Relaxed surfaces of LaAu2Zn3 (P6/mmm)

Miller indices refer to the conventional cell with roughly a = 5.5 Å, c = 4.5 Å. A slab's termination, or an adsorbate's site, needn't be the most stable one. Unless it was free, the lattice is the bulk crystal's, which may come from another functional.

A (10-10) slab (4 Au, 2 La and 6 Zn atoms), relaxed in RPBE with the first 6 atoms held:
12
Lattice="4.5282 0 0 0 5.5802 0 0 0 23.6943" pbc="T T F"
Zn 2.264 2.79 6.569
La 0 0 6.727
Au 0 2.79 8.11
Zn 2.264 1.395 8.986
Zn 2.264 4.185 8.986
Au 0 0 9.792
La 0 2.79 11.345
Zn 2.264 0 11.405
Au 0 0 13.152
Zn 2.264 1.425 13.764
Zn 2.264 4.155 13.764
Au 0 2.79 14.331

A (10-10) slab with N added as an adsorbate (8 Au, 4 La, 1 N and 12 Zn atoms), relaxed in RPBE with the first 12 atoms held:
25
Lattice="4.5282 5.5802 0 -4.5282 5.5802 0 0 0 23.6943" pbc="T T F"
Au 0 2.79 6.821
Au 0 8.37 6.821
Zn -2.264 4.154 7.423
Zn 2.264 4.154 7.423
Zn -2.264 7.006 7.423
Zn 2.264 7.006 7.423
Au 0 0 8.025
Au 0 5.58 8.025
La 0 2.79 9.792
Zn -2.264 5.58 9.792
Zn 2.264 5.58 9.792
La 0 8.37 9.792
Au 0.007 5.572 11.497
Au 4.522 5.572 11.497
Zn 2.264 7.105 11.904
Zn 2.264 4.072 11.987
Zn -2.264 7.003 11.998
Zn -2.264 4.175 12.244
Au 0.037 2.837 13.146
Au -0.037 8.417 13.146
Zn 2.264 8.189 14.524
Zn -2.264 7.967 14.552
La 0.229 5.635 14.677
La 4.299 5.635 14.677
N 2.264 6.256 15.176

A (10-10) slab (8 Au, 4 La and 12 Zn atoms), relaxed in RPBE with the first 12 atoms held:
24
Lattice="4.5282 5.5802 0 -4.5282 5.5802 0 0 0 23.6943" pbc="T T F"
Au 0 2.79 6.821
Au 0 8.37 6.821
Zn -2.264 4.154 7.423
Zn 2.264 4.154 7.423
Zn -2.264 7.006 7.423
Zn 2.264 7.006 7.423
Au 0 0 8.025
Au 0 5.58 8.025
La 0 2.79 9.792
Zn -2.264 5.58 9.792
Zn 2.264 5.58 9.792
La 0 8.37 9.792
Au -0.001 0.001 11.359
Au 0.001 5.581 11.359
Zn -2.264 4.209 12.209
Zn 2.264 4.208 12.21
Zn -2.264 6.954 12.214
Zn 2.264 6.955 12.212
Au 0 2.785 13.074
Au 0 8.365 13.074
La -0.001 5.576 14.452
La 0.001 11.156 14.452
Zn -2.264 2.812 14.622
Zn 2.264 2.809 14.623
